Relaxed point defects in PoTeBe2 (P-4m2)

Each is one defect in a periodic cell, named by the atoms that it adds and removes. Nearby atoms may have rearranged, and its site needn't be the most stable one. Unless it was free, the lattice is the bulk crystal's, which may come from another functional.

One interstitial H atom (Be24HPo12Te12, charge +1), loosely relaxed in r2SCAN:
49
Lattice="-4.072 -8.144 -5.7682 4.072 -8.144 5.7682 -8.144 4.072 5.7682" pbc="T T T"
Te -2.067 -10.199 -2.891
Te -6.15 -6.118 -2.866
Te -2.06 -6.134 -2.894
Be -2.067 -12.243 -1.512
Be -6.14 -8.169 -1.489
Be -2.07 -8.167 -1.502
Be -6.094 -4.07 -1.518
Be -2.067 -4.092 -1.512
H -10.741 -4.204 -0.361
Po -0.021 -12.243 -0.023
Po -4.102 -8.166 -0.013
Po -0.028 -8.161 -0.021
Po -8.116 -4.092 0.006
Po -4.086 -4.099 -0.002
Po -0.031 -4.095 -0.018
Po -0.31 -0.041 0.18
Be -0.033 -10.197 1.449
Be -4.085 -10.199 1.462
Be -8.172 -6.147 1.488
Be -4.102 -6.139 1.48
Be -0.041 -6.133 1.466
Be -4.108 -2.076 1.492
Be -8.172 -2.032 1.48
Be -0.038 -14.185 1.551
Be -0.072 -2.16 1.578
Te -6.132 -10.192 2.859
Te -2.05 -10.205 2.859
Te -6.133 -6.134 2.875
Te -2.062 -6.134 2.869
Te -6.143 -2.052 2.877
Te -2.098 -2.083 2.923
Be -5.888 -12.247 4.065
Be 1.932 -8.177 4.121
Be -2.054 -8.17 4.229
Be -6.119 -8.161 4.263
Be -6.143 -4.095 4.252
Be -2.072 -4.127 4.282
Be -6.126 -0.026 4.272
Po -4.077 -8.169 5.745
Po -0.005 -8.183 5.763
Po -4.109 -4.104 5.754
Po -0.021 -4.096 5.756
Po -4.099 -0.022 5.768
Be -4.103 -6.131 7.218
Be -0.007 -6.125 7.228
Be -4.103 -2.072 7.226
Te -6.134 -6.155 8.606
Te -2.056 -6.162 8.611
Te -6.134 -2.049 8.614

One interstitial H atom (Be24HPo12Te12, charge -1), loosely relaxed in r2SCAN:
49
Lattice="-4.072 -8.144 -5.7682 4.072 -8.144 5.7682 -8.144 4.072 5.7682" pbc="T T T"
Be -4.154 -6.83 -3.72
Te -2.045 -10.172 -2.882
H -4.233 -7.99 -2.884
Te -6.255 -5.958 -2.891
Te -1.989 -6.127 -2.816
Be -5.399 -8.059 -2.054
Be -1.978 -12.182 -1.478
Be -2.035 -4.068 -1.486
Be -6.152 -3.992 -1.472
Be -1.95 -8.161 -1.429
Po 0.002 -12.294 0.03
Po -4.079 -12.17 -0.021
Po -8.07 -8.139 -0.03
Po -4.009 -8.119 0.041
Po -8.177 -4.059 0.022
Po -4.091 -4.054 -0.014
Be -0.009 -10.246 1.442
Be 0.013 -2.12 1.424
Be -4.107 -10.161 1.503
Be -8.179 -6.156 1.473
Be -4.087 -6.076 1.495
Be 0.006 -6.129 1.503
Be -8.158 -2.019 1.488
Be -4.095 -2.018 1.473
Te -2.03 -2.071 2.807
Te -6.139 -10.153 2.886
Te 2.011 -10.189 2.882
Te -2.054 -10.138 2.882
Te -6.117 -6.087 2.871
Te -2.049 -6.078 2.888
Te 2.026 -6.098 2.905
Te -6.11 -2.024 2.88
Be -6.122 -12.187 4.258
Be -6.181 -8.098 4.278
Be -2.071 -8.113 4.269
Be 2.006 -8.144 4.255
Be -6.088 -4.065 4.263
Be -2.041 -4.038 4.274
Be -6.05 -0.001 4.312
Po -8.124 -0.068 5.744
Po -8.169 4 5.724
Po -4.106 -8.123 5.764
Po -0.026 -8.12 5.762
Po -8.079 -4.099 5.805
Po -4.068 -4.048 5.777
Be -0.082 -6.065 7.22
Be -4.116 -1.967 7.243
Be -4.096 -6.092 7.259
Te -2.069 -6.098 8.658

One interstitial H atom (Be24HPo12Te12, atomic moments summing to 0.6 μB), loosely relaxed in r2SCAN:
49
Lattice="-4.072 -8.144 -5.7682 4.072 -8.144 5.7682 -8.144 4.072 5.7682" pbc="T T T"
Te -2.066 -10.193 -2.901
Te -2.059 -6.13 -2.901
Te -6.16 -6.097 -2.837
Be -2.065 -12.234 -1.517
Be -6.135 -8.164 -1.485
Be -2.055 -8.158 -1.518
Be -6.08 -4.062 -1.473
Be -2.034 -4.098 -1.504
Po -0.029 -12.25 -0.017
Po -4.078 -8.156 -0.024
Po -0.023 -8.166 -0.011
Po -8.07 -4.084 0.012
Po -4.048 -4.094 0.003
Po -0.421 -0.02 0.259
Be -4.073 -10.192 1.445
Be -0.017 -10.206 1.47
Be -8.162 -6.128 1.478
Be -4.091 -6.132 1.481
Be -0.02 -6.124 1.473
Be -8.168 -2.051 1.479
Be -4.104 -2.068 1.497
Be -0.074 -14.22 1.552
Be -0.087 -2.107 1.561
Te -6.087 -10.193 2.834
Te -2.05 -10.203 2.864
Te 2.023 -10.214 2.872
Te -6.13 -6.139 2.879
Te -2.06 -6.135 2.875
Te 2.016 -6.134 2.875
Te -6.139 -2.065 2.889
Te -2.102 -2.097 2.948
Be -5.813 -12.258 4.066
Be -2.11 -8.173 4.245
Be 1.919 -8.178 4.228
Be -6.136 -8.184 4.255
Be -6.134 -4.104 4.266
Be -2.085 -4.131 4.299
Be -6.102 -0.019 4.263
H -6.832 -12.329 4.978
Po -0.087 -8.194 5.739
Po -4.12 -8.17 5.758
Po -4.109 -4.113 5.781
Po -0.02 -4.106 5.751
Po -8.144 -0.007 5.758
Po -4.091 -0.028 5.782
Be -0.005 -6.157 7.215
Be -4.086 -6.139 7.254
Be -4.083 -2.075 7.257
Te -2.01 -6.17 8.592
